Relaxed point defects in Mg2HgZn2Se5 (I-4m2)

Each is one defect in a periodic cell, named by the atoms that it adds and removes. Nearby atoms may have rearranged, and its site needn't be the most stable one. Unless it was free, the lattice is the bulk crystal's, which may come from another functional.

Zn in place of one Se atom (Hg9Mg18Se44Zn19, charge -1, atomic moments summing to 0.6 μB), loosely relaxed in r2SCAN+rVV10:
90
Lattice="12.3724 0 0 0 12.3724 0 6.1862 6.1862 14.7495" pbc="T T T"
Hg 0.041 8.088 0.08
Hg 0.431 0.394 0.194
Hg 11.285 3.414 0.79
Se 4.066 2.05 1.633
Se 7.994 2.099 1.56
Se 12.384 5.965 1.61
Se 4.159 10.279 1.642
Se 8.291 10.348 1.639
Se 12.464 10.269 1.569
Se 4.127 6.133 1.657
Se 8.29 6.177 1.657
Zn 12.311 1.604 2.327
Zn 9.959 2.464 2.895
Zn 10.422 10.348 2.881
Zn 6.058 2.06 3.001
Zn 2.032 6.108 2.973
Zn 6.209 6.171 2.963
Zn 10.402 6.297 2.983
Zn 2.079 10.18 2.976
Zn 6.218 10.308 2.969
Zn 2.181 1.872 3.138
Se 10.474 12.578 4.112
Se 6.207 8.24 4.339
Se 10.338 8.351 4.35
Se 2.072 4.056 4.381
Se 6.16 4.126 4.371
Se 2.083 8.147 4.37
Se 6.257 12.368 4.352
Se 10.239 4.29 4.472
Se 2.225 12.167 4.467
Mg 8.397 12.452 5.735
Mg 8.268 8.291 5.844
Mg 12.448 12.402 5.802
Mg 4.113 4.104 5.893
Mg 12.379 4.114 5.872
Mg 8.172 4.194 5.935
Mg 4.151 8.198 5.858
Mg 12.393 8.25 5.862
Mg 4.27 12.294 5.951
Se 12.387 10.342 7.335
Se 8.3 10.399 7.292
Se 8.276 14.443 7.343
Se 4.126 6.159 7.398
Se 12.368 6.189 7.378
Se 8.229 6.264 7.407
Se 4.173 10.226 7.414
Se 4.149 14.399 7.388
Se 12.391 14.417 7.373
Mg 6.178 6.199 8.922
Mg 10.306 6.194 8.897
Mg 14.427 6.183 8.896
Mg 6.258 10.303 8.872
Mg 10.332 10.327 8.852
Mg 14.445 10.304 8.873
Mg 6.22 14.413 8.883
Mg 10.321 14.406 8.882
Mg 14.455 14.417 8.9
Se 14.429 8.25 10.39
Se 6.193 8.261 10.384
Se 10.298 8.278 10.364
Se 6.186 12.358 10.376
Se 10.265 12.353 10.399
Se 14.43 12.352 10.398
Se 6.213 16.477 10.374
Se 10.35 16.475 10.36
Se 14.473 16.489 10.395
Zn 12.354 8.25 11.736
Zn 12.343 12.359 11.738
Zn 8.281 16.43 11.731
Zn 12.402 16.492 11.748
Zn 16.494 8.229 11.774
Zn 8.254 8.33 11.785
Zn 8.213 12.231 11.83
Zn 16.506 12.39 11.765
Zn 16.538 16.539 11.79
Se 8.353 6.16 12.971
Se 12.436 6.186 13.078
Se 16.711 6.204 13.134
Se 12.201 10.309 13.075
Se 16.511 10.31 13.092
Se 8.249 14.374 13.074
Se 12.39 14.424 13.083
Se 16.544 14.447 13.097
Se 7.883 10.256 13.213
Hg 14.318 10.387 14.595
Hg 14.613 6.2 14.658
Hg 9.993 10.321 14.661
Hg 10.302 14.386 14.737
Hg 14.471 14.439 14.745
Hg 10.346 18.535 14.721

One Hg vacancy (Hg17Mg36Se90Zn36, charge -2), relaxed in r2SCAN+rVV10:
179
Lattice="-12.3724 -12.3724 0 -2.0621 -10.3103 14.7495 -16.4965 8.2483 0" pbc="T T T"
Hg -8.318 -8.313 0.003
Hg -12.373 -4.176 0.012
Hg -16.506 -4.133 0.005
Hg -8.235 -4.141 0
Hg -4.059 -4.056 0.001
Hg -20.64 0.017 0.002
Hg -12.368 0.013 0.007
Hg -16.502 0.055 0.015
Hg -12.372 -8.499 0.132
Hg -16.5 4.383 0.125
Se -12.369 -10.635 1.54
Se -16.492 6.51 1.545
Se -12.366 -6.25 1.641
Se -16.492 2.131 1.637
Se -16.471 -10.357 1.662
Se -20.622 -6.186 1.663
Se -16.493 -6.205 1.65
Se -8.245 -6.206 1.656
Se -24.767 -6.138 1.661
Se -24.771 -2.109 1.664
Se -20.619 -2.06 1.662
Se -16.491 -2.051 1.654
Se -12.365 -2.074 1.654
Se -8.242 -2.064 1.661
Se -4.099 -2.012 1.663
Se -20.615 2.083 1.655
Se -12.366 2.082 1.653
Se -8.246 2.063 1.662
Zn -14.318 -10.332 2.925
Zn -10.424 -10.334 2.935
Zn -26.914 -6.176 2.931
Zn -1.949 -2.042 2.928
Zn -18.527 -10.316 2.972
Zn -22.713 -6.18 2.976
Zn -18.548 -6.193 2.988
Zn -14.419 -6.201 2.986
Zn -10.314 -6.206 2.993
Zn -6.179 -6.193 2.993
Zn -22.712 -2.07 2.973
Zn -18.554 -2.065 2.998
Zn -14.426 -2.067 3
Zn -10.3 -2.07 2.998
Zn -6.153 -2.059 2.977
Zn -18.54 2.071 2.988
Zn -14.441 2.076 2.984
Zn -10.309 2.061 2.997
Se -14.42 -8.265 4.335
Se -10.322 -8.268 4.346
Se -26.814 -8.236 4.341
Se -2.046 -4.108 4.335
Se -18.557 -12.372 4.362
Se -14.435 -12.372 4.369
Se -10.304 -12.378 4.371
Se -18.553 -8.255 4.357
Se -6.19 -8.256 4.357
Se -22.688 -8.245 4.359
Se -22.684 -4.124 4.361
Se -18.555 -4.129 4.361
Se -14.43 -4.131 4.358
Se -10.309 -4.133 4.364
Se -6.179 -4.123 4.356
Se -18.556 0.002 4.356
Se -14.435 0.004 4.353
Se -10.312 -0.005 4.366
Mg -12.369 -12.37 5.85
Mg -16.475 -8.259 5.845
Mg -4.102 -4.115 5.845
Mg -20.615 -12.377 5.865
Mg -16.481 -12.372 5.856
Mg -12.374 -8.252 5.856
Mg -8.263 -8.261 5.851
Mg -28.867 -8.241 5.852
Mg -24.762 -8.237 5.855
Mg -20.62 -8.247 5.858
Mg -24.756 -4.125 5.861
Mg -20.624 -4.122 5.865
Mg -16.492 -4.127 5.867
Mg -12.371 -4.129 5.868
Mg -8.239 -4.134 5.864
Mg -20.622 0.002 5.862
Mg -16.496 0.004 5.865
Mg -12.38 0.005 5.867
Se -16.498 -14.435 7.376
Se -12.369 -14.433 7.379
Se -24.756 -10.304 7.376
Se -20.627 -10.312 7.374
Se -16.498 -10.31 7.377
Se -12.37 -10.308 7.382
Se -8.24 -10.311 7.38
Se -24.734 -6.186 7.386
Se -20.618 -6.189 7.372
Se -16.49 -6.198 7.364
Se -12.377 -6.19 7.38
Se -8.241 -6.197 7.376
Se -4.124 -6.176 7.364
Se -20.618 -2.059 7.37
Se -16.495 -2.062 7.367
Se -12.38 -2.061 7.373
Se -8.251 -2.069 7.377
Se -16.496 2.069 7.369
Mg -18.556 -14.445 8.887
Mg -14.431 -14.438 8.885
Mg -10.307 -14.438 8.888
Mg -26.82 -10.325 8.9
Mg -22.693 -10.301 8.887
Mg -18.56 -10.304 8.885
Mg -14.433 -10.304 8.885
Mg -10.305 -10.311 8.885
Mg -6.178 -10.31 8.898
Mg -22.671 -6.166 8.904
Mg -18.552 -6.175 8.889
Mg -14.443 -6.169 8.898
Mg -10.308 -6.191 8.884
Mg -6.175 -6.207 8.896
Mg -2.062 -6.198 8.889
Mg -18.556 -2.06 8.901
Mg -14.443 -2.062 8.897
Mg -10.318 -2.063 8.885
Se -18.558 -16.505 10.392
Se -14.433 -16.498 10.389
Se -26.828 -12.383 10.405
Se -22.696 -12.371 10.386
Se -18.565 -12.374 10.385
Se -14.438 -12.37 10.39
Se -10.307 -12.371 10.393
Se -26.813 -8.253 10.394
Se -6.168 -8.259 10.41
Se -22.684 -8.242 10.396
Se -18.559 -8.247 10.39
Se -14.439 -8.242 10.391
Se -10.304 -8.25 10.394
Se -22.666 -4.111 10.413
Se -18.553 -4.129 10.378
Se -14.45 -4.114 10.407
Se -10.316 -4.125 10.387
Se -18.562 0.006 10.379
Zn -20.632 -12.369 11.75
Zn -20.626 -16.499 11.752
Zn -16.489 -16.531 11.772
Zn -12.378 -16.529 11.778
Zn -28.891 -12.485 11.818
Zn -24.767 -12.381 11.761
Zn -16.503 -12.371 11.758
Zn -12.371 -12.369 11.756
Zn -8.236 -12.359 11.763
Zn -4.108 -8.361 11.824
Zn -8.231 -8.261 11.762
Zn -24.752 -8.246 11.764
Zn -20.619 -8.22 11.774
Zn -16.501 -8.219 11.774
Zn -12.373 -8.238 11.751
Zn -12.385 -4.113 11.76
Zn -20.598 -4.014 11.817
Zn -16.511 -4.016 11.822
Se -16.449 -18.582 13.088
Se -12.421 -18.585 13.087
Se -24.811 -14.434 13.107
Se -20.64 -14.431 13.091
Se -16.501 -14.438 13.085
Se -12.372 -14.435 13.087
Se -8.229 -14.431 13.097
Se -24.769 -10.31 13.096
Se -20.626 -10.309 13.087
Se -16.498 -10.309 13.089
Se -12.359 -10.305 13.093
Se -8.183 -10.309 13.112
Se -20.575 -6.163 13.084
Se -16.545 -6.165 13.086
Se -12.391 -6.184 13.095
Se -8.232 -6.185 13.093
Se -3.8 -10.312 13.207
Se -16.818 -2.063 13.204
Hg -27.061 -14.43 14.623
Hg -5.933 -10.309 14.62
Hg -18.496 -18.626 14.747
Hg -22.741 -14.433 14.738
Hg -10.259 -10.309 14.737
Hg -10.311 -6.184 14.735
Hg -14.5 -6.117 14.748
